Relaxed structures: F-43m DyNiSb(110) on Pnma GeSe(100)

3 cells of DyNiSb(110) on 5 of GeSe(100), with [1-10] along [001]; the film is strained by +2.7% and +0.2% in the plane and −1.0% along its normal. The learned potential PET-MAD placed the film on the substrate, for up to three pairs of terminations. DFT then relaxed up to 6 Å on each side of the interface, with the rest of the substrate held and the rest of the film rigid, and the same atoms of each slab alone.

The interface (30 Dy, 50 Ge, 30 Ni, 30 Sb and 50 Se atoms), relaxed in r2SCAN+rVV10:
190
Lattice="0 4.5711 0 -18.9272 0 0 0 0 60.48" pbc="T T F"
Ge -16.094 2.819 6.519
Ge -12.308 2.819 6.519
Ge -8.523 2.819 6.519
Ge -4.737 2.819 6.519
Ge -0.952 2.819 6.519
Se -17.984 4.536 6.731
Se -14.198 4.536 6.731
Se -10.413 4.536 6.731
Se -6.628 4.536 6.731
Se -2.842 4.536 6.731
Se -16.09 2.262 8.991
Se -12.305 2.262 8.991
Se -8.519 2.262 8.991
Se -4.734 2.262 8.991
Se -0.948 2.262 8.991
Ge -17.983 0.552 9.207
Ge -14.198 0.552 9.207
Ge -10.412 0.552 9.207
Ge -6.627 0.552 9.207
Ge -2.841 0.552 9.207
Ge -16.088 4.04 12.035
Ge -12.303 4.04 12.035
Ge -8.517 4.04 12.035
Ge -4.732 4.04 12.035
Ge -0.946 4.04 12.035
Se -17.981 2.337 12.303
Se -14.195 2.337 12.303
Se -10.41 2.337 12.303
Se -6.625 2.337 12.303
Se -2.839 2.337 12.303
Se -16.088 0.052 14.531
Se -12.303 0.052 14.531
Se -8.517 0.052 14.531
Se -4.732 0.052 14.531
Se -0.946 0.052 14.531
Ge -17.981 1.754 14.799
Ge -14.195 1.754 14.799
Ge -10.41 1.754 14.799
Ge -6.625 1.754 14.799
Ge -2.839 1.754 14.799
Ge -16.088 2.817 17.487
Ge -12.303 2.817 17.487
Ge -8.517 2.817 17.487
Ge -4.732 2.817 17.487
Ge -0.946 2.817 17.487
Se -17.981 4.519 17.755
Se -14.195 4.519 17.755
Se -10.41 4.519 17.755
Se -6.625 4.519 17.755
Se -2.839 4.519 17.755
Se -16.088 2.234 19.983
Se -12.303 2.234 19.983
Se -8.517 2.234 19.983
Se -4.732 2.234 19.983
Se -0.946 2.234 19.983
Ge -17.981 0.531 20.251
Ge -14.195 0.531 20.251
Ge -10.41 0.531 20.251
Ge -6.625 0.531 20.251
Ge -2.839 0.531 20.251
Ge -16.088 4.04 22.939
Ge -12.303 4.04 22.939
Ge -8.517 4.04 22.939
Ge -4.732 4.04 22.939
Ge -0.946 4.04 22.939
Se -17.981 2.337 23.207
Se -14.195 2.337 23.207
Se -10.41 2.337 23.207
Se -6.625 2.337 23.207
Se -2.839 2.337 23.207
Se -16.088 0.052 25.435
Se -12.303 0.052 25.435
Se -8.517 0.052 25.435
Se -4.732 0.052 25.435
Se -0.946 0.052 25.435
Ge -17.981 1.754 25.703
Ge -14.195 1.754 25.703
Ge -10.41 1.754 25.703
Ge -6.625 1.754 25.703
Ge -2.839 1.754 25.703
Ge -0.9 3.2 27.833
Ge -8.662 3.293 28.002
Ge -16.039 3.083 28.244
Ge -4.615 3.015 28.386
Se -18.021 0.089 28.605
Se -2.752 0.11 28.612
Ge -12.362 3.16 28.646
Se -14.228 0.179 28.742
Se -6.606 0.157 28.717
Se -10.403 0.256 28.701
Se -16.247 2.373 30.822
Se -4.626 2.452 30.932
Ge -6.401 0.747 31.131
Se -12.265 2.952 31.344
Ge -17.526 0.004 31.496
Ge -2.888 0.683 31.481
Ge -10.421 0.991 31.622
Se -8.224 2.435 31.708
Ge -14.237 1.581 31.981
Se -0.888 2.157 32.122
Dy -7.098 4.306 33.823
Dy -13.334 4.144 33.878
Dy -0.708 4.384 33.897
Ni -8.752 2.027 34.029
Ni -2.389 2.056 34.062
Sb -3.859 4.348 34.108
Ni -14.945 1.949 34.171
Sb -16.432 4.249 34.155
Sb -10.189 4.335 34.214
Sb -7.136 2.038 36.129
Sb -13.412 1.973 36.223
Dy -4.004 2.056 36.225
Sb -0.827 2.051 36.209
Ni -18.186 4.302 36.227
Ni -5.595 4.34 36.166
Dy -16.63 2.002 36.27
Dy -10.302 2.035 36.285
Ni -11.872 4.306 36.258
Ni -15.008 2.013 38.442
Ni -8.677 2.032 38.427
Ni -2.389 2.036 38.419
Sb -16.602 4.302 38.439
Dy -13.463 4.295 38.417
Sb -10.286 4.314 38.448
Dy -7.145 4.319 38.383
Sb -3.988 4.326 38.419
Dy -0.848 4.322 38.411
Dy -16.614 2.027 40.615
Sb -13.443 2.026 40.614
Dy -10.305 2.027 40.615
Sb -7.134 2.026 40.614
Dy -3.996 2.027 40.615
Sb -0.825 2.026 40.614
Ni -18.166 4.314 40.615
Ni -11.857 4.314 40.615
Ni -5.547 4.314 40.615
Ni -15.011 2.028 42.818
Ni -8.702 2.028 42.818
Ni -2.393 2.028 42.818
Sb -16.597 4.312 42.817
Dy -13.459 4.313 42.818
Sb -10.288 4.312 42.817
Dy -7.15 4.313 42.818
Sb -3.979 4.312 42.817
Dy -0.841 4.313 42.818
Dy -16.614 2.027 45.021
Sb -13.443 2.026 45.02
Dy -10.305 2.027 45.021
Sb -7.134 2.026 45.02
Dy -3.996 2.027 45.021
Sb -0.825 2.026 45.02
Ni -18.166 4.314 45.021
Ni -11.857 4.314 45.021
Ni -5.547 4.314 45.021
Ni -15.011 2.028 47.224
Ni -8.702 2.028 47.224
Ni -2.393 2.028 47.224
Sb -16.597 4.312 47.223
Dy -13.459 4.313 47.224
Sb -10.288 4.312 47.223
Dy -7.15 4.313 47.224
Sb -3.979 4.312 47.223
Dy -0.841 4.313 47.224
Dy -16.614 2.027 49.427
Sb -13.443 2.026 49.426
Dy -10.305 2.027 49.427
Sb -7.134 2.026 49.426
Dy -3.996 2.027 49.427
Sb -0.825 2.026 49.426
Ni -18.166 4.314 49.427
Ni -11.857 4.314 49.427
Ni -5.547 4.314 49.427
Ni -15.036 2.025 51.638
Ni -8.727 2.025 51.638
Ni -2.418 2.025 51.638
Dy -13.465 4.311 51.635
Dy -7.156 4.311 51.635
Dy -0.847 4.311 51.635
Sb -16.593 4.312 51.656
Sb -10.284 4.312 51.656
Sb -3.975 4.312 51.656
Ni -18.247 4.308 53.678
Ni -11.938 4.308 53.678
Ni -5.629 4.308 53.678
Dy -16.574 2.026 53.849
Dy -10.265 2.026 53.849
Dy -3.956 2.026 53.849
Sb -13.386 2.024 53.914
Sb -7.077 2.024 53.914
Sb -0.768 2.024 53.914

The strained slab of F-43m DyNiSb(110) alone (30 Dy, 30 Ni and 30 Sb atoms), relaxed in r2SCAN+rVV10:
90
Lattice="0 4.5711 0 -18.9272 0 0 0 0 33.6" pbc="T T F"
Sb -16.537 4.318 6.836
Sb -10.228 4.318 6.836
Sb -3.919 4.318 6.836
Dy -13.415 4.318 6.941
Dy -7.106 4.318 6.941
Dy -0.797 4.318 6.941
Ni -15.019 2.032 7.113
Ni -8.71 2.032 7.113
Ni -2.4 2.032 7.113
Dy -16.586 2.033 9.094
Sb -13.396 2.033 9.091
Dy -10.277 2.033 9.094
Sb -7.087 2.033 9.091
Dy -3.968 2.033 9.094
Sb -0.778 2.033 9.091
Ni -18.206 4.318 9.104
Ni -11.897 4.318 9.104
Ni -5.588 4.318 9.104
Ni -14.973 2.033 11.307
Ni -8.664 2.033 11.307
Ni -2.355 2.033 11.307
Sb -16.576 4.318 11.3
Dy -13.442 4.318 11.298
Sb -10.267 4.318 11.3
Dy -7.133 4.318 11.298
Sb -3.958 4.318 11.3
Dy -0.824 4.318 11.298
Dy -16.584 2.033 13.493
Sb -13.413 2.032 13.492
Dy -10.275 2.033 13.493
Sb -7.104 2.032 13.492
Dy -3.966 2.033 13.493
Sb -0.795 2.032 13.492
Ni -18.136 4.32 13.493
Ni -11.827 4.32 13.493
Ni -5.518 4.32 13.493
Ni -14.981 2.034 15.696
Ni -8.672 2.034 15.696
Ni -2.363 2.034 15.696
Sb -16.567 4.318 15.695
Dy -13.43 4.319 15.696
Sb -10.258 4.318 15.695
Dy -7.12 4.319 15.696
Sb -3.949 4.318 15.695
Dy -0.811 4.319 15.696
Dy -16.584 2.033 17.899
Sb -13.413 2.032 17.898
Dy -10.275 2.033 17.899
Sb -7.104 2.032 17.898
Dy -3.966 2.033 17.899
Sb -0.795 2.032 17.898
Ni -18.136 4.32 17.899
Ni -11.827 4.32 17.899
Ni -5.518 4.32 17.899
Ni -14.981 2.034 20.102
Ni -8.672 2.034 20.102
Ni -2.363 2.034 20.102
Sb -16.567 4.318 20.101
Dy -13.43 4.319 20.102
Sb -10.258 4.318 20.101
Dy -7.12 4.319 20.102
Sb -3.949 4.318 20.101
Dy -0.811 4.319 20.102
Dy -16.584 2.033 22.305
Sb -13.413 2.032 22.304
Dy -10.275 2.033 22.305
Sb -7.104 2.032 22.304
Dy -3.966 2.033 22.305
Sb -0.795 2.032 22.304
Ni -18.136 4.32 22.305
Ni -11.827 4.32 22.305
Ni -5.518 4.32 22.305
Ni -15.006 2.031 24.516
Ni -8.697 2.031 24.516
Ni -2.388 2.031 24.516
Sb -16.563 4.318 24.534
Dy -13.436 4.317 24.512
Sb -10.254 4.318 24.534
Dy -7.126 4.317 24.512
Sb -3.945 4.318 24.534
Dy -0.818 4.317 24.512
Ni -18.217 4.314 26.556
Ni -11.908 4.314 26.556
Ni -5.599 4.314 26.556
Dy -16.544 2.032 26.727
Dy -10.235 2.032 26.727
Dy -3.926 2.032 26.727
Sb -13.356 2.03 26.792
Sb -7.047 2.03 26.792
Sb -0.738 2.03 26.792
